Computed properties of Ti10B5CSi4 (Pm)

Ti10B5CSi4 was built from Ti5C3Si2 (R-3m; itself a constructed crystal) by replacing 83.3% of the C by B in an ordered pattern.

We optimised the atoms and lattice with plane-wave r2SCAN in our DFT code, keeping the symmetry. We then ran the hybrid HSE06 (our DFT code) on the result. For comparison we relaxed it with PBEsol (our DFT code).

Computing times, on virtual CPUs of a shared AMD EPYC server
Method | k-points | One run
r2SCAN (our DFT code) | 10×6×2 | 2.9 min on 1 CPU
r2SCAN (VASP) | 10×6×2 | not given
PBEsol (our DFT code) | 10×6×2 | 2 min on 1 CPU
rMS-RPBEl (VASP) | 10×6×2 | not given
r2SCAN+D3(BJ)-ATM (our DFT code) | 10×6×2 | 3 min on 2 CPUs
HSE06 (our DFT code) | 10×6×2 | 97 s on 8 CPUs
One run is the wall time to compute the 20-atom cell from scratch, at fixed geometry with those k-points, plus any analysis of its bands, orbitals and charges, which differs between methods.

The formation energy's elemental references include diamond-cubic C. HSE06 tends to make a metal's bands too wide and its moments too large, so a GGA is often nearer to measurement. The density of states is a broadened average over interpolated bands, and can be 20% or more from the value at the Fermi level itself.

The crystal is monoclinic (Pm). Its primitive cell in POSCAR format:
Ti10B5CSi4
1.0
3.1329 0 0
0 -5.4615 0.0039
0 1.8316 -15.5332
B C Si Ti
5 1 4 10
Direct
0.5 0.0011 0.5
0 0.4983 0.4987
0.5 0.1381 0.9153
0 0.6383 0.9152
0 0.3616 0.0874
0.5 0.8627 0.0871
0 0.9057 0.7073
0.5 0.4035 0.7082
0 0.0818 0.2913
0.5 0.6098 0.2903
0 0.9953 0.0037
0.5 0.5068 0.0023
0 0.8064 0.4217
0.5 0.3057 0.4186
0 0.1944 0.579
0.5 0.693 0.5788
0 0.7247 0.1574
0.5 0.2116 0.1625
0 0.2791 0.8382
0.5 0.7821 0.837

Property | Method and value
Formation energy (eV/atom) | r2SCAN gives −0.581, PBEsol gives −0.577
Volume per atom (Å³) | r2SCAN gives 13.29, PBEsol gives 12.95
Density of states within 0.4 eV of E_F (states/eV per atom) | r2SCAN gives 0.44, HSE06 gives 0.33, PBEsol gives 0.49

It has no band gap in r2SCAN, and the states at the Fermi level are mainly Ti d. It has none in HSE06 either.

At 0 K, the machine-learned potential PET-MAD-S 1.6 finds no imaginary vibration in a supercell of 80 atoms. Its r2SCAN energy of mixing from Ti5C3Si2 and Ti5B3Si2 in the R-3m structure is −4 meV/atom.